Relaxed point defects in PtMg2O4 (Imma)

Each is one defect in a periodic cell, named by the atoms that it adds and removes. Nearby atoms may have rearranged, and its site needn't be the most stable one. Unless it was free, the lattice is the bulk crystal's, which may come from another functional.

One O vacancy (Mg24O47Pt12, charge +2), loosely relaxed in r2SCAN:
83
Lattice="5.9355 0 -8.5179 5.9355 0 8.5179 2.9678 -9.1915 4.2589" pbc="T T T"
O 5.927 -0.097 -6.477
Mg 7.39 -1.492 -6.394
Pt 8.901 -6.124 -4.26
O 4.31 -1.535 -4.279
O 7.571 -1.538 -4.286
Pt 8.908 -9.178 -4.249
O 7.564 -4.584 -4.229
Mg 5.921 -1.522 -3.059
O 8.901 -5.901 -2.223
Mg 7.276 -4.769 -2.164
O 5.855 -6.052 -2.031
O 6.06 -3.194 -2.041
Mg 8.894 -7.628 -1.209
Mg 2.967 -1.519 -1.215
Mg 8.902 -1.174 -0.935
O 7.295 -4.597 -0.063
O 10.513 -4.596 -0.065
O 7.27 -7.655 0.009
O 10.54 -7.656 -0.003
Pt 5.923 -6.135 0.006
O 4.59 -4.587 -0.033
Pt 5.943 -3.076 -0.007
Pt 11.863 -3.072 -0.006
O 4.588 -1.551 0.021
O 1.34 -1.535 0.023
O 7.275 -1.546 0.045
O 10.537 -1.531 0.048
Pt 5.93 -0.005 -0.005
Mg 2.968 -4.634 1.182
Mg 8.902 -4.6 1.208
O 5.938 -9.064 2.024
O 11.869 -9.034 2.006
O 5.935 -6.253 2.027
O 11.87 -6.24 2.016
O 5.904 -2.952 2.016
O 11.898 -2.934 2.019
O 5.942 -0.122 2.029
Mg 4.46 -7.673 2.131
Mg 7.424 -7.663 2.117
Mg 10.369 -7.632 2.107
Mg 4.48 -1.503 2.12
O 8.915 -9.07 2.223
O 2.975 -6.255 2.245
O 8.897 -6.249 2.22
O 8.904 -2.947 2.229
Mg 7.412 -1.546 2.155
Mg 10.392 -1.535 2.157
O 2.973 -0.154 2.224
O 8.899 -0.148 2.211
O 2.965 -2.95 2.261
Mg 5.966 -4.605 3.042
Mg 11.841 -4.591 3.038
O 7.569 -7.671 4.217
O 10.249 -7.679 4.215
O 13.488 -7.653 4.246
O 4.309 -7.648 4.247
Pt 2.967 -3.058 4.242
O 4.301 -1.541 4.243
O 7.557 -1.537 4.244
Pt 8.906 -6.133 4.254
O 4.302 -4.586 4.292
O 7.562 -4.6 4.29
O 10.249 -4.595 4.289
Pt 8.903 -3.066 4.26
Pt 8.9 -0.002 4.253
Mg 5.971 -7.709 5.444
Mg 11.832 -7.683 5.477
Mg 5.952 -1.523 5.47
O 8.906 -6 6.285
O 8.902 -3.178 6.295
Mg 4.599 -4.777 6.352
Mg 7.446 -4.601 6.384
Mg 10.36 -4.596 6.387
O 6.017 -6.07 6.471
O 5.816 -3.201 6.476
Mg 8.913 -7.653 7.295
Pt 5.939 -9.187 8.504
O 7.283 -7.66 8.538
Pt 5.948 -6.13 8.51
O 7.279 -4.585 8.481
O 10.521 -7.66 8.552
Mg 7.428 -7.641 10.637
O 8.894 -9.067 10.756

One O vacancy (Mg24O47Pt12, charge +1, atomic moments summing to 0.8 μB), loosely relaxed in r2SCAN:
83
Lattice="5.9355 0 -8.5179 5.9355 0 8.5179 2.9678 -9.1915 4.2589" pbc="T T T"
O 5.934 -0.112 -6.482
Mg 7.416 -1.531 -6.376
Pt 8.903 -9.188 -4.256
O 4.311 -1.534 -4.279
O 7.564 -1.526 -4.251
O 7.554 -4.597 -4.213
Pt 8.904 -3.057 -4.181
Mg 5.925 -1.522 -3.055
O 8.902 -5.92 -2.215
Mg 7.298 -4.737 -2.18
O 5.871 -6.051 -2.035
O 6.025 -3.196 -2.042
Mg 8.9 -7.639 -1.218
Mg 2.969 -1.525 -1.203
Mg 8.901 -1.307 -1.068
O 7.302 -4.593 -0.069
O 10.505 -4.587 -0.072
O 7.277 -7.659 0.011
O 10.527 -7.651 0.003
Pt 5.931 -6.132 -0.001
O 4.596 -4.594 -0.033
Pt 5.941 -3.074 -0.004
Pt 11.865 -3.064 -0.005
O 1.337 -1.532 0.022
O 4.599 -1.541 0.021
O 7.287 -1.545 0.023
O 10.518 -1.535 0.025
Pt 5.936 -0.002 -0.006
Mg 2.968 -4.606 1.198
Mg 8.902 -4.599 1.21
O 5.937 -9.066 2.03
O 11.869 -9.026 2.019
O 5.939 -6.25 2.025
O 11.866 -6.234 2.016
O 5.93 -2.949 2.021
O 11.874 -2.936 2.021
O 5.935 -0.131 2.029
Mg 4.457 -7.664 2.133
Mg 7.422 -7.661 2.121
Mg 10.372 -7.634 2.112
Mg 4.456 -1.541 2.141
Mg 7.414 -1.541 2.144
Mg 10.39 -1.532 2.144
O 8.911 -9.066 2.224
O 2.975 -6.25 2.241
O 8.896 -6.249 2.222
O 2.965 -2.936 2.185
O 8.904 -2.944 2.227
O 2.972 -0.144 2.234
O 8.9 -0.141 2.222
Mg 5.938 -4.598 3.048
Mg 11.869 -4.586 3.047
O 4.308 -7.66 4.246
O 7.567 -7.671 4.226
O 10.248 -7.665 4.221
O 13.489 -7.653 4.243
O 7.557 -1.535 4.243
Pt 2.967 -6.121 4.26
Pt 8.903 -6.131 4.255
O 4.317 -4.598 4.307
O 7.559 -4.596 4.285
O 10.247 -4.595 4.283
Pt 8.902 -3.063 4.258
O 4.309 -1.527 4.271
Pt 8.902 -0.004 4.258
Mg 5.96 -7.705 5.453
Mg 11.845 -7.688 5.461
Mg 5.946 -1.52 5.469
O 8.906 -6.001 6.287
Mg 4.575 -4.74 6.336
O 8.903 -3.18 6.294
Mg 7.438 -4.596 6.385
Mg 10.369 -4.594 6.387
O 6.002 -6.058 6.472
O 5.848 -3.197 6.476
Mg 8.907 -7.66 7.297
Pt 5.938 -9.184 8.515
O 10.526 -7.658 8.547
O 7.283 -7.649 8.538
Pt 5.94 -6.128 8.507
O 7.274 -4.587 8.481
Mg 7.426 -7.636 10.642
O 8.896 -9.061 10.751

One Mg vacancy (Mg23O48Pt12, charge -1, atomic moments summing to 0.9 μB), loosely relaxed in r2SCAN:
83
Lattice="5.9355 0 -8.5179 5.9355 0 8.5179 2.9678 -9.1915 4.2589" pbc="T T T"
O 5.852 -0.085 -6.56
Mg 7.388 -1.483 -6.373
O 4.311 -1.54 -4.273
O 7.57 -1.513 -4.275
O 7.565 -4.59 -4.249
Pt 2.96 -0.01 -4.23
Mg 5.938 -1.513 -3.069
O 8.82 -6.047 -2.3
O 8.912 -3.185 -2.213
Mg 7.421 -7.661 -2.134
Mg 7.422 -4.566 -2.132
Mg 10.356 -4.647 -2.114
O 5.932 -3.184 -2.051
O 6.024 -6.046 -1.964
Mg 2.974 -1.556 -1.205
Mg 8.907 -1.513 -1.196
O 7.227 -7.661 0.003
O 10.618 -7.661 0.049
Pt 5.928 -6.121 0.028
O 4.587 -4.573 -0.029
O 7.278 -4.59 -0.014
O 10.538 -4.617 -0.016
Pt 5.936 -3.052 -0.009
O 1.355 -1.557 0.023
O 4.573 -1.554 0.026
O 7.277 -1.514 0.011
O 10.533 -1.54 0.01
Mg 2.967 -4.574 1.199
Mg 8.906 -4.618 1.19
O 11.894 -9.067 2.027
O 11.894 -6.254 2.027
O 5.95 -2.927 2.016
O 11.88 -2.946 2.046
O 5.934 -0.133 2.019
O 5.924 -9.075 2.067
Mg 4.454 -7.661 2.127
Mg 7.413 -7.661 2.113
Mg 10.389 -7.661 2.127
O 5.925 -6.246 2.067
Mg 10.39 -1.564 2.127
Mg 4.454 -1.537 2.127
Mg 7.456 -1.483 2.109
O 8.885 -9.068 2.228
O 8.885 -6.254 2.227
O 2.984 -6.247 2.186
O 2.959 -2.928 2.237
O 8.9 -2.946 2.208
O 2.974 -0.133 2.235
O 8.992 -0.084 2.295
Mg 5.942 -4.574 3.053
Mg 11.875 -4.617 3.063
O 4.315 -7.661 4.205
O 7.519 -7.661 4.243
O 10.158 -7.661 4.205
Pt 2.981 -6.118 4.225
Pt 8.903 -3.078 4.25
O 4.334 -1.554 4.228
O 7.555 -1.558 4.23
Pt 8.885 -9.18 4.25
O 13.553 -7.661 4.252
Pt 8.885 -6.142 4.25
O 4.323 -4.573 4.282
O 7.541 -4.576 4.285
O 10.244 -4.616 4.27
Pt 2.973 -3.055 4.262
Mg 5.858 -7.661 5.511
Mg 5.935 -1.557 5.458
O 8.902 -5.997 6.278
O 8.918 -3.203 6.275
Mg 7.422 -4.594 6.386
Mg 10.424 -4.647 6.367
O 5.942 -5.998 6.494
O 5.926 -3.203 6.496
Mg 8.986 -7.661 7.26
Pt 5.96 -9.175 8.521
O 7.327 -7.661 8.529
Pt 5.96 -6.147 8.521
O 7.302 -4.576 8.487
Pt 5.941 -3.076 8.521
Pt 5.949 -0.012 8.483
O 10.529 -7.661 8.567
O 8.919 -9.076 10.704
Mg 7.431 -7.661 10.659

One Pt vacancy (Mg24O48Pt11, charge -4), loosely relaxed in r2SCAN:
83
Lattice="5.9355 0 -8.5179 5.9355 0 8.5179 2.9678 -9.1915 4.2589" pbc="T T T"
O 5.925 -0.243 -6.026
O 4.265 -1.571 -4.282
O 7.597 -1.56 -4.283
O 7.527 -4.562 -4.217
Mg 5.941 -1.484 -3.163
O 8.897 -6.003 -2.212
Mg 7.426 -4.591 -2.156
O 8.896 -3.197 -2.23
O 5.93 -3.145 -2.057
O 5.929 -5.973 -2.04
Mg 8.912 -7.679 -1.233
Mg 2.902 -1.56 -1.194
Mg 8.968 -1.554 -1.192
O 10.48 -4.616 -0.054
O 10.519 -7.656 0.034
O 7.273 -7.642 0.024
Pt 5.951 -6.108 -0.009
Pt 11.856 -6.128 -0.01
O 4.587 -4.572 -0.035
O 7.301 -4.555 -0.037
Pt 5.937 -3.048 -0.016
O 4.587 -1.524 0.017
O 7.283 -1.523 0.019
O 1.497 -1.764 0.072
O 10.378 -1.753 0.07
Mg 8.939 -4.554 1.187
Mg 2.929 -4.546 1.194
O 5.973 -9.094 2.028
O 11.841 -9.094 2.03
O 5.951 -6.261 2
O 11.862 -6.273 2.005
O 5.938 -2.957 2.025
O 11.863 -3.01 2.027
Mg 1.425 -1.468 2.046
Mg 10.441 -1.469 2.038
O 5.937 -0.136 2.033
Mg 7.406 -7.66 2.127
Mg 10.407 -7.662 2.125
Mg 4.433 -1.533 2.125
Mg 7.434 -1.535 2.123
O 8.903 -9.059 2.217
Mg 4.398 -7.725 2.21
O 2.976 -6.184 2.223
O 8.901 -6.238 2.225
O 2.978 -2.922 2.245
O 8.889 -2.935 2.248
O 2.999 -0.101 2.221
O 8.867 -0.101 2.221
Mg 5.903 -4.642 3.062
Mg 11.909 -4.648 3.056
O 7.554 -7.671 4.23
O 10.255 -7.67 4.232
O 4.461 -7.441 4.178
O 13.344 -7.431 4.177
O 7.564 -1.553 4.225
O 4.319 -1.54 4.216
Pt 8.904 -9.191 4.255
Pt 8.902 -6.15 4.266
Pt 2.973 -6.136 4.252
O 4.361 -4.576 4.302
O 7.541 -4.639 4.286
O 10.251 -4.623 4.285
Pt 2.982 -3.07 4.26
Pt 8.89 -3.082 4.259
Pt 2.968 -0.001 4.255
Pt 8.903 -0.004 4.255
Mg 5.87 -7.641 5.442
Mg 11.939 -7.634 5.443
Mg 5.926 -1.515 5.482
O 8.91 -6.051 6.307
O 8.911 -3.222 6.289
Mg 4.452 -4.597 6.383
Mg 7.413 -4.603 6.405
Mg 10.387 -4.597 6.383
O 5.943 -5.998 6.48
O 5.942 -3.192 6.461
Mg 8.901 -7.712 7.414
O 7.243 -7.634 8.532
O 10.578 -7.623 8.532
O 7.311 -4.635 8.466
Pt 5.936 -3.057 8.515
O 8.915 -8.951 10.273
Mg 7.48 -7.726 10.721

One Pt vacancy (Mg24O48Pt11, charge -3, atomic moments summing to 0.9 μB), loosely relaxed in r2SCAN:
83
Lattice="5.9355 0 -8.5179 5.9355 0 8.5179 2.9678 -9.1915 4.2589" pbc="T T T"
Mg 7.367 -1.464 -6.45
O 5.929 -0.219 -6.091
O 4.268 -1.567 -4.28
O 7.595 -1.56 -4.279
O 7.542 -4.584 -4.226
Mg 5.938 -1.493 -3.142
O 8.9 -6.012 -2.218
Mg 7.425 -4.595 -2.15
O 8.899 -3.203 -2.235
O 5.932 -3.155 -2.053
O 5.931 -5.978 -2.035
Mg 8.913 -7.678 -1.213
Mg 2.917 -1.556 -1.206
Mg 8.953 -1.553 -1.207
O 7.272 -7.642 0.029
O 10.532 -7.649 0.036
Pt 5.946 -6.116 -0.006
Pt 11.862 -6.114 -0.005
O 4.589 -4.577 -0.032
O 7.295 -4.563 -0.034
O 10.499 -4.597 -0.043
Pt 5.937 -3.047 -0.016
O 4.586 -1.526 0.016
O 7.285 -1.526 0.016
Pt 5.936 -0.006 -0.005
O 1.472 -1.76 0.065
O 10.401 -1.752 0.06
Mg 2.94 -4.565 1.199
Mg 8.93 -4.563 1.193
O 5.969 -9.09 2.028
O 11.842 -9.089 2.029
O 5.943 -6.263 2.007
O 11.868 -6.267 2.012
O 5.937 -2.955 2.023
O 11.866 -2.986 2.021
O 5.935 -0.136 2.031
Mg 7.408 -7.66 2.128
Mg 10.404 -7.66 2.127
Mg 4.435 -1.535 2.123
Mg 7.431 -1.536 2.122
Mg 10.436 -1.464 2.06
O 8.904 -9.059 2.219
Mg 4.403 -7.731 2.189
O 2.974 -6.208 2.229
O 8.903 -6.24 2.227
O 2.972 -2.929 2.238
O 8.896 -2.933 2.242
O 2.998 -0.105 2.221
O 8.87 -0.104 2.221
Mg 11.901 -4.63 3.048
Mg 5.909 -4.633 3.055
O 7.559 -7.669 4.234
O 10.25 -7.669 4.235
O 4.439 -7.442 4.189
O 13.368 -7.434 4.186
O 7.572 -1.553 4.221
O 4.31 -1.546 4.213
Pt 2.971 -6.155 4.255
Pt 8.903 -6.141 4.265
O 4.34 -4.597 4.292
O 7.541 -4.632 4.284
O 10.255 -4.619 4.282
Pt 2.978 -3.077 4.255
Pt 8.893 -3.086 4.255
Pt 2.968 -0.003 4.255
Mg 5.888 -7.643 5.455
Mg 11.921 -7.638 5.454
Mg 5.93 -1.516 5.461
O 8.907 -6.041 6.303
O 8.909 -3.217 6.284
Mg 4.453 -4.597 6.384
Mg 7.415 -4.6 6.4
Mg 10.388 -4.598 6.384
O 5.941 -5.994 6.484
O 5.94 -3.182 6.465
Mg 8.898 -7.703 7.392
Pt 11.872 -9.19 8.513
O 7.243 -7.635 8.53
O 10.568 -7.628 8.53
O 7.298 -4.61 8.475
Pt 5.933 -3.036 8.511
O 8.911 -8.975 10.339
Mg 7.473 -7.731 10.7

One interstitial O atom (Mg24O49Pt12, charge -2), loosely relaxed in r2SCAN:
85
Lattice="5.9355 0 -8.5179 5.9355 0 8.5179 2.9678 -9.1915 4.2589" pbc="T T T"
O 5.957 -0.127 -6.464
O 7.537 -1.529 -4.372
O 4.333 -1.517 -4.257
O 7.589 -4.576 -4.22
Pt 2.971 0.001 -4.206
Mg 5.984 -1.529 -3.058
O 8.948 -5.948 -2.189
O 8.903 -3.114 -2.216
O 5.941 -6.04 -2.057
Mg 7.432 -4.584 -2.135
Mg 10.394 -4.538 -2.105
O 5.924 -3.211 -2.07
Mg 8.89 -7.638 -1.224
Mg 2.959 -1.517 -1.2
Mg 8.911 -1.397 -1.168
O 4.555 -4.656 -0.053
O 7.295 -7.662 0.041
O 10.513 -7.668 -0.031
Pt 11.871 -6.156 0.01
Pt 5.932 -6.142 -0.015
O 7.279 -4.612 -0.035
O 10.531 -4.608 0.012
Pt 5.91 -3.082 -0.031
O 1.356 -1.563 0.015
O 4.583 -1.559 -0.016
O 7.196 -1.563 0.003
O 10.608 -1.567 0.045
Mg 2.966 -4.65 1.213
Mg 8.902 -4.6 1.217
O 11.87 -9.147 1.72
O 5.926 -6.224 2.025
O 5.936 -2.921 1.989
O 2.967 -0.176 1.989
O 5.919 -0.114 2.034
O 5.934 -9.031 2.104
Mg 4.438 -7.653 2.146
Mg 7.427 -7.645 2.134
O 11.873 -6.301 2.059
O 11.875 -2.962 2.06
Mg 1.497 -1.555 2.087
Mg 4.442 -1.539 2.065
Mg 7.424 -1.498 2.098
Mg 10.389 -1.514 2.129
O 8.896 -9.072 2.235
O 8.904 -6.256 2.232
O 2.982 -2.976 2.212
O 8.893 -2.923 2.221
Mg 10.471 -7.773 2.266
Mg 13.263 -7.781 2.296
O 2.958 -6.277 2.264
O 8.908 -0.124 2.334
Mg 5.927 -4.546 3.032
Mg 11.878 -4.628 3.071
O 11.874 -8.911 3.943
O 4.334 -1.517 4.14
O 4.358 -7.638 4.242
O 7.51 -7.636 4.228
Pt 3.011 -9.183 4.288
Pt 8.86 -9.175 4.265
O 10.08 -7.558 4.313
O 13.667 -7.561 4.343
Pt 3.057 -6.077 4.291
Pt 8.814 -6.08 4.262
O 10.214 -4.575 4.272
O 4.396 -4.472 4.311
O 7.479 -4.472 4.285
Pt 2.983 -3.029 4.252
Pt 8.888 -3.028 4.263
O 7.539 -1.506 4.258
Mg 11.87 -7.75 5.41
Mg 5.937 -7.634 5.459
Mg 5.887 -1.525 5.464
O 8.857 -5.972 6.296
O 8.902 -3.171 6.292
Mg 7.406 -4.569 6.398
Mg 10.378 -4.615 6.368
O 5.929 -5.984 6.499
O 5.946 -3.163 6.516
Mg 8.915 -7.639 7.291
Pt 5.932 -9.186 8.333
O 7.285 -7.668 8.479
O 7.307 -4.652 8.51
Pt 5.96 -3.083 8.545
O 10.516 -7.665 8.558
O 8.906 -9.077 10.77

One interstitial O atom (Mg24O49Pt12, charge -1, atomic moments summing to 0.8 μB), loosely relaxed in r2SCAN:
85
Lattice="5.9355 0 -8.5179 5.9355 0 8.5179 2.9678 -9.1915 4.2589" pbc="T T T"
O 5.951 -0.117 -6.482
O 4.324 -1.527 -4.261
O 7.546 -1.517 -4.321
O 7.584 -4.578 -4.234
Pt 2.972 -0.001 -4.198
Mg 5.955 -1.534 -3.05
O 8.932 -5.963 -2.211
O 8.904 -3.151 -2.227
Mg 7.422 -4.588 -2.135
O 5.914 -3.208 -2.057
O 5.939 -6.024 -2.045
Mg 8.882 -7.641 -1.226
Mg 2.962 -1.531 -1.208
Mg 8.904 -1.479 -1.202
O 4.54 -4.661 -0.051
O 7.289 -7.661 0.044
O 10.51 -7.646 -0.014
Pt 5.924 -6.141 -0.008
O 7.259 -4.601 -0.036
O 10.542 -4.591 -0.013
Pt 5.881 -3.092 -0.02
O 7.178 -1.603 -0.014
O 10.62 -1.587 0.028
O 1.364 -1.536 0.029
O 4.568 -1.54 0.008
Mg 2.973 -4.616 1.214
Mg 8.896 -4.575 1.188
O 11.849 -9.068 1.895
O 11.867 -6.262 2.038
O 5.919 -6.232 2.027
O 5.929 -2.923 2.006
O 11.888 -2.943 2.05
O 5.936 -0.112 2.015
O 5.923 -9.042 2.106
Mg 4.443 -7.651 2.142
Mg 10.368 -7.659 2.109
Mg 7.402 -7.645 2.133
Mg 1.497 -1.531 2.113
Mg 4.453 -1.525 2.1
Mg 7.428 -1.503 2.094
Mg 10.398 -1.518 2.134
O 2.977 -0.134 2.132
O 8.883 -9.06 2.211
Mg 13.333 -7.683 2.172
O 2.97 -6.253 2.244
O 8.882 -6.234 2.196
O 2.98 -2.945 2.218
O 8.902 -2.918 2.213
O 8.912 -0.114 2.343
Mg 5.932 -4.562 3.034
Mg 11.883 -4.602 3.059
Pt 8.878 -9.187 4.24
O 11.888 -9.17 4.234
O 4.34 -7.639 4.238
O 7.538 -7.639 4.217
O 10.154 -7.592 4.219
Pt 8.857 -6.096 4.23
O 4.319 -1.501 4.201
Pt 2.991 -9.176 4.265
O 13.604 -7.563 4.271
Pt 3.035 -6.085 4.271
O 10.234 -4.585 4.261
O 4.368 -4.507 4.298
O 7.519 -4.534 4.277
Pt 2.978 -3.033 4.253
Pt 8.896 -3.046 4.252
O 7.549 -1.521 4.253
Mg 11.858 -7.7 5.451
Mg 5.942 -7.642 5.455
Mg 5.918 -1.526 5.473
O 8.887 -6.002 6.261
O 8.904 -3.185 6.282
Mg 4.466 -4.557 6.394
Mg 7.422 -4.588 6.384
Mg 10.379 -4.617 6.369
O 5.94 -5.991 6.484
O 5.958 -3.174 6.504
Mg 8.913 -7.65 7.295
Pt 5.922 -9.173 8.439
O 7.285 -7.658 8.513
Pt 5.943 -6.132 8.514
O 7.321 -4.644 8.491
Pt 5.982 -3.081 8.533
O 10.516 -7.671 8.559
O 8.898 -9.064 10.751

One interstitial Mg atom (Mg25O48Pt12, charge +2), loosely relaxed in r2SCAN:
85
Lattice="5.9355 0 -8.5179 5.9355 0 8.5179 2.9678 -9.1915 4.2589" pbc="T T T"
O 5.942 -0.175 -6.484
Mg 7.418 -1.574 -6.388
O 4.338 -1.516 -4.288
O 7.558 -1.546 -4.286
Pt 8.903 -0.005 -4.258
Pt 8.916 -6.139 -4.181
Pt 8.916 -3.06 -4.181
O 7.621 -4.6 -4.052
Mg 5.94 -1.514 -3.029
O 8.903 -6.042 -2.183
O 8.904 -3.16 -2.183
Mg 10.385 -4.601 -2.129
O 5.918 -6.011 -2.025
Mg 7.446 -4.6 -2.005
O 5.919 -3.191 -2.026
Mg 8.902 -7.705 -1.183
Mg 2.962 -1.514 -1.229
Mg 8.901 -1.497 -1.184
O 10.54 -4.6 -0.122
O 10.527 -7.669 0.036
O 7.251 -7.647 0.019
Pt 5.902 -6.137 -0.009
O 7.212 -4.598 0.048
Pt 5.896 -3.06 -0.014
O 7.251 -1.554 0.019
O 1.343 -1.545 0.028
O 4.566 -1.515 0.029
O 10.526 -1.531 0.036
Pt 5.933 -0.002 0.001
O 4.536 -4.601 0.078
Mg 2.713 -4.6 1.009
Mg 10.095 -4.6 1.774
O 5.938 -9.031 2.032
O 11.877 -9.025 2.035
O 5.968 -6.124 2.047
O 11.774 -6.098 2.011
O 5.966 -3.076 2.045
O 11.773 -3.102 2.011
O 5.938 -0.169 2.032
Mg 4.457 -7.67 2.131
Mg 7.419 -7.659 2.129
Mg 10.38 -7.67 2.128
Mg 13.354 -7.629 2.13
Mg 7.418 -4.6 2.13
Mg 4.456 -1.53 2.131
Mg 7.418 -1.542 2.13
Mg 10.38 -1.53 2.128
O 8.899 -9.032 2.228
O 3.065 -6.097 2.25
O 8.87 -6.125 2.214
O 3.062 -3.102 2.25
O 8.869 -3.077 2.214
O 2.959 -0.175 2.226
O 8.898 -0.169 2.227
Mg 4.742 -4.601 2.487
Mg 12.123 -4.601 3.251
O 4.309 -7.67 4.224
O 10.272 -7.685 4.23
O 13.494 -7.655 4.231
O 7.582 -7.646 4.24
O 7.627 -4.6 4.211
O 10.298 -4.6 4.18
O 7.581 -1.554 4.24
O 4.31 -1.531 4.224
Pt 8.938 -6.142 4.272
Pt 8.938 -3.056 4.273
Pt 8.903 -0.009 4.26
O 4.296 -4.6 4.383
Mg 5.934 -7.704 5.444
Mg 5.933 -1.497 5.444
Mg 11.875 -7.686 5.488
O 8.917 -6.01 6.286
Mg 7.39 -4.601 6.265
O 8.917 -3.191 6.285
O 5.933 -6.042 6.444
Mg 10.386 -4.6 6.389
O 5.932 -3.16 6.444
Mg 8.898 -7.687 7.29
O 7.215 -4.6 8.313
Pt 5.922 -6.139 8.442
Pt 5.921 -3.06 8.442
O 7.278 -7.655 8.546
O 10.504 -7.685 8.547
Pt 5.934 -0.005 8.517
O 8.895 -9.025 10.743

One interstitial Pt atom (Mg24O48Pt13, charge +4), loosely relaxed in r2SCAN:
85
Lattice="5.9355 0 -8.5179 5.9355 0 8.5179 2.9678 -9.1915 4.2589" pbc="T T T"
O 5.964 -0.149 -6.482
Mg 7.417 -1.559 -6.387
O 7.568 -1.552 -4.297
O 4.328 -1.517 -4.272
Pt 8.93 -6.142 -4.186
Pt 8.93 -3.06 -4.186
O 7.638 -4.601 -4.065
Mg 5.974 -1.51 -3.034
O 8.897 -6.039 -2.189
O 8.897 -3.164 -2.189
Mg 10.385 -4.601 -2.125
O 5.917 -6.009 -2.016
Mg 7.463 -4.6 -2.048
O 5.917 -3.191 -2.018
Mg 8.923 -7.69 -1.18
Mg 2.927 -1.511 -1.226
Mg 8.923 -1.512 -1.18
O 10.526 -4.601 -0.123
O 7.25 -7.644 0.024
Pt 5.881 -6.157 -0.033
Pt 5.881 -3.041 -0.033
O 1.336 -1.552 0.041
O 7.249 -1.554 0.024
O 4.57 -1.517 0.013
Pt 5.933 -0.004 -0.001
Pt 11.87 -0.008 0.001
O 10.521 -7.673 0.059
O 4.536 -4.6 0.059
O 7.205 -4.599 0.098
O 10.52 -1.53 0.059
Mg 2.71 -4.6 0.999
Mg 10.154 -4.603 1.774
O 11.902 -9.054 2.036
O 5.917 -9.025 2.028
O 6.019 -6.09 2.041
O 11.731 -6.099 2.024
O 6.016 -3.107 2.041
O 11.732 -3.102 2.023
O 5.916 -0.175 2.027
Mg 4.394 -7.733 2.124
Mg 7.418 -7.728 2.129
Mg 10.442 -7.733 2.136
Mg 13.354 -7.644 2.131
Pt 7.418 -4.599 2.127
Mg 4.397 -1.473 2.125
Mg 7.417 -1.469 2.13
Mg 10.438 -1.472 2.135
O 8.918 -9.024 2.231
O 3.111 -6.098 2.239
O 8.818 -6.09 2.215
O 3.109 -3.105 2.239
O 8.82 -3.106 2.216
O 8.918 -0.174 2.232
O 2.936 -0.15 2.226
Mg 4.686 -4.604 2.495
Mg 12.134 -4.6 3.259
O 4.315 -7.673 4.203
O 10.264 -7.682 4.245
O 7.586 -7.645 4.235
O 13.503 -7.65 4.22
O 7.63 -4.6 4.156
O 10.3 -4.6 4.191
O 7.587 -1.554 4.236
O 4.316 -1.53 4.203
Pt 8.954 -6.156 4.288
Pt 8.953 -3.044 4.289
Pt 2.968 -0.004 4.26
Pt 8.902 -0.001 4.259
O 4.315 -4.601 4.39
Mg 5.913 -7.691 5.442
Mg 5.913 -1.512 5.441
Mg 11.91 -7.689 5.484
O 8.917 -6.009 6.273
Mg 7.372 -4.6 6.308
O 8.917 -3.191 6.274
Mg 10.385 -4.6 6.387
O 5.939 -6.039 6.452
O 5.938 -3.164 6.451
Mg 8.862 -7.689 7.291
O 7.2 -4.601 8.329
Pt 5.909 -6.145 8.448
Pt 5.909 -3.056 8.448
O 10.505 -7.681 8.532
O 7.272 -7.65 8.559
O 8.871 -9.054 10.744

One interstitial Pt atom (Mg24O48Pt13, charge +2), loosely relaxed in r2SCAN:
85
Lattice="5.9355 0 -8.5179 5.9355 0 8.5179 2.9678 -9.1915 4.2589" pbc="T T T"
O 5.887 -0.149 -6.474
Mg 7.358 -1.526 -6.365
O 4.217 -1.581 -4.354
O 7.538 -1.553 -4.278
Pt 8.91 -6.138 -4.228
O 7.593 -4.607 -4.222
Pt 8.907 -3.072 -4.236
Pt 8.877 -0.019 -4.235
Mg 5.862 -1.503 -3.129
Mg 7.382 -4.571 -2.26
O 8.897 -6.012 -2.217
O 8.916 -3.188 -2.231
O 5.921 -6.029 -2.122
Mg 10.374 -4.606 -2.074
O 5.875 -3.153 -2.146
Mg 8.896 -7.668 -1.197
Mg 8.856 -1.557 -1.185
Mg 2.88 -1.511 -1.237
O 4.583 -4.607 -0.255
O 7.092 -4.434 -0.295
Pt 5.897 -6.128 -0.127
Pt 5.794 -2.991 -0.136
O 7.237 -7.679 0.003
Pt 11.878 -6.156 0.017
Pt 11.872 -3.067 0.01
O 10.51 -1.558 0.024
O 4.456 -1.477 0.015
O 7.184 -1.526 -0.004
Pt 11.847 -0.006 0.004
O 10.511 -7.658 0.061
O 10.578 -4.617 0.058
O 1.324 -1.52 0.053
Mg 3.291 -4.6 1.093
Pt 8.088 -4.947 1.264
O 5.775 -2.98 1.934
O 5.856 -9.077 1.976
O 5.851 -6.252 1.965
O 5.855 -0.147 2.023
O 11.857 -9.076 2.068
Mg 4.391 -7.666 2.108
O 11.808 -6.146 2.078
O 11.779 -3.078 2.072
Mg 7.301 -1.577 2.088
Mg 4.363 -1.536 2.116
Mg 10.361 -1.528 2.104
O 8.842 -9.056 2.213
Mg 7.324 -7.742 2.162
Mg 10.386 -7.743 2.179
Mg 13.315 -7.69 2.155
O 2.829 -6.133 2.223
Mg 10.438 -4.622 2.217
O 8.858 -3.2 2.163
O 2.786 -3.085 2.222
O 8.831 -0.231 2.178
O 2.903 -0.16 2.263
O 8.968 -6.273 2.418
Mg 13.069 -4.602 2.406
Mg 5.93 -4.597 3.059
O 4.297 -7.678 4.221
O 13.484 -7.659 4.239
O 10.136 -4.63 4.249
O 7.479 -1.556 4.18
O 4.291 -1.536 4.222
Pt 8.843 -0.035 4.214
Pt 8.819 -9.19 4.261
O 7.468 -7.681 4.273
O 10.187 -7.69 4.283
O 4.319 -4.604 4.308
Pt 8.801 -3.115 4.252
Pt 8.831 -6.173 4.391
O 7.475 -4.643 4.374
Mg 11.847 -7.724 5.438
Mg 5.876 -7.687 5.51
Mg 5.889 -1.531 5.48
Mg 10.373 -4.592 6.255
O 8.858 -3.166 6.254
O 8.863 -5.995 6.397
O 5.93 -6.025 6.53
Mg 7.398 -4.603 6.46
O 5.942 -3.186 6.521
Mg 8.846 -7.696 7.32
O 10.518 -7.653 8.512
O 7.269 -7.703 8.586
O 7.306 -4.603 8.652
O 8.875 -9.05 10.75
